Relaxed structures from a DFT study of Zn(C2H5)2F adsorbed on W(110)

They can include metastable forms and reference structures, such as a clean host or a free molecule. Learned potentials proposed many of the starting structures, and made any amorphous part.

A slab (C4FH10W64Zn), relaxed in rev-vdW-DF2 with the first 32 atoms held:
80
Lattice="10.9878 0 0 -3.6626 10.3594 0 0 0 25" pbc="T T F"
W 0 0 6
W 2.747 0 6
W 5.494 0 6
W 8.241 0 6
W -0.916 2.59 6
W 1.831 2.59 6
W 4.578 2.59 6
W 7.325 2.59 6
W -1.831 5.18 6
W 0.916 5.18 6
W 3.663 5.18 6
W 6.41 5.18 6
W -2.747 7.769 6
W 0 7.769 6
W 2.747 7.769 6
W 5.494 7.769 6
W 0.916 1.295 8.243
W 3.663 1.295 8.243
W 6.41 1.295 8.243
W 9.156 1.295 8.243
W 0 3.885 8.243
W 2.747 3.885 8.243
W 5.494 3.885 8.243
W 8.241 3.885 8.243
W -0.916 6.475 8.243
W 1.831 6.475 8.243
W 4.578 6.475 8.243
W 7.325 6.475 8.243
W -1.831 9.064 8.243
W 0.916 9.064 8.243
W 3.663 9.064 8.243
W 6.41 9.064 8.243
W 2.748 0.003 10.484
W 5.499 0.002 10.48
W -0.914 2.591 10.483
W 1.83 2.594 10.486
W 4.576 2.588 10.49
W 7.327 2.587 10.483
W -1.832 5.18 10.484
W 0.912 5.186 10.489
W 3.658 5.18 10.489
W 6.402 5.163 10.464
W -0.021 7.782 10.499
W 2.743 7.769 10.485
W 5.494 7.764 10.485
W 8.219 7.788 10.505
W -3.644 10.341 10.511
W 4.604 10.343 10.495
W 0.943 1.337 12.632
W 3.69 1.325 12.635
W 9.17 1.319 12.625
W 7.29 6.42 12.614
W 4.561 6.457 12.646
W 0.948 9.082 12.632
W 3.659 9.051 12.626
W 6.426 1.298 12.654
W -0.004 3.897 12.653
W 2.745 3.897 12.664
W 5.499 3.885 12.653
W 8.24 3.871 12.654
W -0.94 6.458 12.651
W 1.816 6.476 12.657
W -1.789 9.117 12.803
W 6.431 9.045 12.882
H 5.472 9.738 14.496
F -1.538 9.161 14.787
Zn 7.907 7.59 14.905
C 6.329 9.218 15.114
H 0.205 0.652 15.47
H 5.751 8.478 15.693
H 9.088 4.779 15.859
C 6.936 10.273 16.03
H 7.337 4.639 16.089
C 8.252 5.087 16.51
H 9.814 0.458 16.584
C 8.147 6.603 16.614
H -3.386 9.81 16.775
H -1.925 7.042 17.045
H 7.301 6.901 17.256
H 8.42 4.623 17.498

A slab (C4FH10W64Zn), relaxed in rev-vdW-DF2 with the first 32 atoms held:
80
Lattice="10.9878 0 0 -3.6626 10.3594 0 0 0 25" pbc="T T F"
W 0 0 6
W 2.747 0 6
W 5.494 0 6
W 8.241 0 6
W -0.916 2.59 6
W 1.831 2.59 6
W 4.578 2.59 6
W 7.325 2.59 6
W -1.831 5.18 6
W 0.916 5.18 6
W 3.663 5.18 6
W 6.41 5.18 6
W -2.747 7.769 6
W 0 7.769 6
W 2.747 7.769 6
W 5.494 7.769 6
W 0.916 1.295 8.243
W 3.663 1.295 8.243
W 6.41 1.295 8.243
W 9.156 1.295 8.243
W 0 3.885 8.243
W 2.747 3.885 8.243
W 5.494 3.885 8.243
W 8.241 3.885 8.243
W -0.916 6.475 8.243
W 1.831 6.475 8.243
W 4.578 6.475 8.243
W 7.325 6.475 8.243
W -1.831 9.064 8.243
W 0.916 9.064 8.243
W 3.663 9.064 8.243
W 6.41 9.064 8.243
W 2.721 0.016 10.5
W -0.897 2.569 10.497
W 1.822 2.597 10.498
W 4.566 2.595 10.484
W 7.325 2.59 10.484
W -1.825 5.175 10.475
W 0.927 5.176 10.49
W 3.66 5.184 10.497
W 6.41 5.184 10.484
W -2.748 7.772 10.485
W 0.004 7.773 10.484
W 2.747 7.779 10.484
W 5.491 7.765 10.493
W 1.828 10.356 10.475
W 4.577 10.357 10.489
W 7.32 10.356 10.483
W 3.67 1.289 12.614
W 6.399 1.276 12.649
W 9.143 1.289 12.644
W -0.966 6.507 12.633
W -1.85 9.059 12.644
W 6.395 9.053 12.644
W 0.002 3.932 12.658
W 2.771 3.896 12.725
W 5.535 3.894 12.665
W 8.281 3.909 12.657
W 1.811 6.484 12.685
W 4.591 6.478 12.65
W 7.312 6.476 12.664
W 0.912 9.044 12.653
W 3.649 9.057 12.656
W 0.908 1.281 12.868
C 1.518 4.736 14.413
H 3.388 3.45 14.62
H 0.477 4.371 14.708
H 1.487 5.829 14.725
F 0.95 1.373 14.786
Zn 7.004 2.835 14.832
C 2.567 4.001 15.237
H 2.131 3.184 15.825
H 3.161 4.687 15.855
H 8.295 0.441 16.345
H 9.509 1.728 16.297
C 7.474 2.44 16.715
C 8.589 1.397 16.805
H 6.557 2.1 17.222
H 7.772 3.396 17.174
H 8.859 1.183 17.855

A slab (C4FH10W64Zn), relaxed in rev-vdW-DF2 with the first 32 atoms held:
80
Lattice="10.9878 0 0 -3.6626 10.3594 0 0 0 25" pbc="T T F"
W 0 0 6
W 2.747 0 6
W 5.494 0 6
W 8.241 0 6
W -0.916 2.59 6
W 1.831 2.59 6
W 4.578 2.59 6
W 7.325 2.59 6
W -1.831 5.18 6
W 0.916 5.18 6
W 3.663 5.18 6
W 6.41 5.18 6
W -2.747 7.769 6
W 0 7.769 6
W 2.747 7.769 6
W 5.494 7.769 6
W 0.916 1.295 8.243
W 3.663 1.295 8.243
W 6.41 1.295 8.243
W 9.156 1.295 8.243
W 0 3.885 8.243
W 2.747 3.885 8.243
W 5.494 3.885 8.243
W 8.241 3.885 8.243
W -0.916 6.475 8.243
W 1.831 6.475 8.243
W 4.578 6.475 8.243
W 7.325 6.475 8.243
W -1.831 9.064 8.243
W 0.916 9.064 8.243
W 3.663 9.064 8.243
W 6.41 9.064 8.243
W 8.241 0.004 10.479
W 1.82 2.579 10.467
W 4.572 2.589 10.488
W 7.303 2.607 10.493
W 10.069 2.59 10.482
W -1.83 5.182 10.482
W 0.917 5.18 10.484
W 3.685 5.166 10.507
W 6.386 5.191 10.511
W -2.743 7.77 10.486
W 0.006 7.769 10.488
W 2.766 7.753 10.5
W 5.495 7.771 10.483
W -0.914 10.356 10.489
W 1.832 10.356 10.484
W 7.325 10.357 10.49
W 3.652 1.274 12.648
W 6.401 1.284 12.626
W 2.704 3.837 12.624
W -0.013 3.876 12.648
W 8.264 3.902 12.623
W 1.818 6.454 12.649
W 7.352 6.513 12.63
W 3.672 9.098 12.632
W 6.427 9.098 12.636
W 0.913 1.298 12.654
W 9.153 1.308 12.654
W -0.906 6.475 12.65
W -1.82 9.066 12.663
W 0.92 9.056 12.654
W 4.608 6.527 12.808
W 5.479 3.89 12.859
H 6.508 3.252 14.486
F 4.559 6.739 14.787
Zn 3.756 4.646 14.926
C 5.75 3.839 15.15
H 6.969 5.632 15.445
H 1.147 6.247 15.484
H 5.327 3.013 15.749
C 6.545 4.799 16.029
H 1.763 3.922 16.347
C 2.46 4.769 16.423
C 1.728 6.107 16.417
H 7.38 4.282 16.533
H 2.419 6.959 16.498
H 5.908 5.238 16.811
H 1.002 6.183 17.247
H 3.05 4.635 17.345

A slab (C4FH10W64Zn), relaxed in rev-vdW-DF2 with the first 32 atoms held:
80
Lattice="10.9878 0 0 -3.6626 10.3594 0 0 0 25" pbc="T T F"
W 0 0 6
W 2.747 0 6
W 5.494 0 6
W 8.241 0 6
W -0.916 2.59 6
W 1.831 2.59 6
W 4.578 2.59 6
W 7.325 2.59 6
W -1.831 5.18 6
W 0.916 5.18 6
W 3.663 5.18 6
W 6.41 5.18 6
W -2.747 7.769 6
W 0 7.769 6
W 2.747 7.769 6
W 5.494 7.769 6
W 0.916 1.295 8.243
W 3.663 1.295 8.243
W 6.41 1.295 8.243
W 9.156 1.295 8.243
W 0 3.885 8.243
W 2.747 3.885 8.243
W 5.494 3.885 8.243
W 8.241 3.885 8.243
W -0.916 6.475 8.243
W 1.831 6.475 8.243
W 4.578 6.475 8.243
W 7.325 6.475 8.243
W -1.831 9.064 8.243
W 0.916 9.064 8.243
W 3.663 9.064 8.243
W 6.41 9.064 8.243
W 2.748 0.002 10.483
W 5.497 0 10.486
W 8.247 0 10.488
W -0.915 2.587 10.484
W 1.831 2.594 10.479
W 4.578 2.588 10.49
W 7.327 2.587 10.489
W 0.894 5.196 10.493
W 3.66 5.179 10.482
W 6.398 5.168 10.467
W 9.15 5.179 10.488
W -2.725 7.756 10.507
W -0.024 7.781 10.511
W 2.748 7.772 10.482
W 5.496 7.77 10.484
W -3.643 10.343 10.5
W 0.925 1.328 12.632
W 3.68 1.329 12.636
W -0.009 3.873 12.626
W 8.231 3.864 12.649
W 7.282 6.427 12.624
W 1.855 6.492 12.623
W 4.565 6.466 12.648
W 6.396 9.044 12.649
W 0.943 9.103 12.63
W 6.421 1.297 12.663
W 9.161 1.287 12.654
W 2.744 3.898 12.654
W 5.491 3.888 12.654
W 3.672 9.065 12.65
W -1.802 9.117 12.809
W -0.93 6.479 12.859
H 0.1 5.843 14.486
F -1.852 9.326 14.788
Zn 8.336 7.233 14.926
C -0.658 6.428 15.15
H 0.558 8.223 15.446
H 5.725 8.831 15.477
H -1.079 5.6 15.749
C 0.137 7.389 16.029
H 6.338 6.504 16.338
C 7.035 7.351 16.418
C 6.303 8.688 16.412
H 0.973 6.873 16.532
H 6.993 9.541 16.498
H -0.5 7.826 16.813
H 5.573 8.762 17.238
H 7.622 7.216 17.342

A slab (C4FH10W64Zn), relaxed in rev-vdW-DF2 with the first 32 atoms held:
80
Lattice="10.9878 0 0 -3.6626 10.3594 0 0 0 25" pbc="T T F"
W 0 0 6
W 2.747 0 6
W 5.494 0 6
W 8.241 0 6
W -0.916 2.59 6
W 1.831 2.59 6
W 4.578 2.59 6
W 7.325 2.59 6
W -1.831 5.18 6
W 0.916 5.18 6
W 3.663 5.18 6
W 6.41 5.18 6
W -2.747 7.769 6
W 0 7.769 6
W 2.747 7.769 6
W 5.494 7.769 6
W 0.916 1.295 8.243
W 3.663 1.295 8.243
W 6.41 1.295 8.243
W 9.156 1.295 8.243
W 0 3.885 8.243
W 2.747 3.885 8.243
W 5.494 3.885 8.243
W 8.241 3.885 8.243
W -0.916 6.475 8.243
W 1.831 6.475 8.243
W 4.578 6.475 8.243
W 7.325 6.475 8.243
W -1.831 9.064 8.243
W 0.916 9.064 8.243
W 3.663 9.064 8.243
W 6.41 9.064 8.243
W 0 -0.001 10.483
W 2.754 0.016 10.465
W 5.498 -0.001 10.489
W 1.83 2.593 10.483
W 4.58 2.591 10.49
W 7.326 2.586 10.486
W 10.07 2.588 10.483
W 0.891 5.196 10.494
W 3.658 5.178 10.48
W 6.408 5.177 10.484
W 9.138 5.198 10.511
W -2.725 7.751 10.505
W 0 7.775 10.486
W 2.75 7.77 10.485
W 5.515 7.757 10.499
W 4.581 10.353 10.489
W 8.213 3.845 12.632
W -0.012 3.859 12.624
W 5.466 3.856 12.635
W 1.836 6.488 12.626
W 4.547 6.456 12.632
W -1.797 9.12 12.616
W 0.933 9.081 12.646
W 6.432 9.082 12.647
W 0.917 1.309 12.653
W 3.658 1.296 12.654
W 6.411 1.283 12.664
W 9.16 1.283 12.652
W 2.731 3.883 12.654
W 3.677 9.063 12.657
W 7.283 6.424 12.805
W -0.936 6.491 12.878
H 0.016 5.777 14.492
F 7.032 6.399 14.79
Zn -2.368 7.929 14.905
C -0.833 6.296 15.118
H 8.926 4.516 15.451
H -0.242 7.018 15.707
H 0.867 0.638 15.787
C -1.45 5.234 16.02
H 6.656 10.161 16.064
C -3.314 10.296 16.464
H -0.671 4.664 16.554
C -2.566 8.975 16.582
H 8.887 5.693 16.78
H -1.546 9.126 16.971
H 7.902 8.281 17.265
H 0.254 0.44 17.442

A slab (C4FH10W64Zn), relaxed in rev-vdW-DF2 with the first 32 atoms held:
80
Lattice="10.9878 0 0 -3.6626 10.3594 0 0 0 25" pbc="T T F"
W 0 0 6
W 2.747 0 6
W 5.494 0 6
W 8.241 0 6
W -0.916 2.59 6
W 1.831 2.59 6
W 4.578 2.59 6
W 7.325 2.59 6
W -1.831 5.18 6
W 0.916 5.18 6
W 3.663 5.18 6
W 6.41 5.18 6
W -2.747 7.769 6
W 0 7.769 6
W 2.747 7.769 6
W 5.494 7.769 6
W 0.916 1.295 8.243
W 3.663 1.295 8.243
W 6.41 1.295 8.243
W 9.156 1.295 8.243
W 0 3.885 8.243
W 2.747 3.885 8.243
W 5.494 3.885 8.243
W 8.241 3.885 8.243
W -0.916 6.475 8.243
W 1.831 6.475 8.243
W 4.578 6.475 8.243
W 7.325 6.475 8.243
W -1.831 9.064 8.243
W 0.916 9.064 8.243
W 3.663 9.064 8.243
W 6.41 9.064 8.243
W 2.736 0.002 10.489
W 5.492 0.002 10.475
W 8.24 0 10.487
W -0.907 2.583 10.486
W 1.84 2.583 10.498
W 4.558 2.61 10.495
W 7.322 2.592 10.484
W -1.824 5.181 10.473
W 0.942 5.162 10.499
W 3.668 5.182 10.484
W 6.41 5.186 10.486
W -0.005 7.766 10.483
W 2.749 7.767 10.485
W 5.496 7.775 10.493
W 8.242 7.76 10.483
W -3.659 10.355 10.498
W 9.124 1.283 12.645
W -0.011 3.893 12.616
W 8.259 3.896 12.65
W 1.849 6.478 12.644
W 4.593 6.48 12.643
W 0.969 9.031 12.632
W 3.656 1.248 12.656
W 0.898 1.284 12.726
W 6.377 1.265 12.659
W 5.513 3.888 12.66
W -0.911 6.49 12.65
W 7.332 6.482 12.654
W -1.81 9.056 12.685
W 3.671 9.064 12.664
W 6.399 9.057 12.652
W 2.761 3.899 12.872
C 2.144 0.435 14.414
H 0.271 1.711 14.632
H 3.184 0.797 14.711
H -1.489 9.698 14.721
Zn 7.001 2.814 14.834
F 2.712 3.802 14.789
C 1.096 1.165 15.244
H 1.533 1.981 15.833
H 0.507 0.476 15.863
H 8.915 0.975 16.425
H 9.568 2.617 16.601
C 7.387 2.509 16.751
C 8.786 1.929 16.961
H 6.608 1.827 17.13
H 7.264 3.472 17.27
H 8.991 1.733 18.028
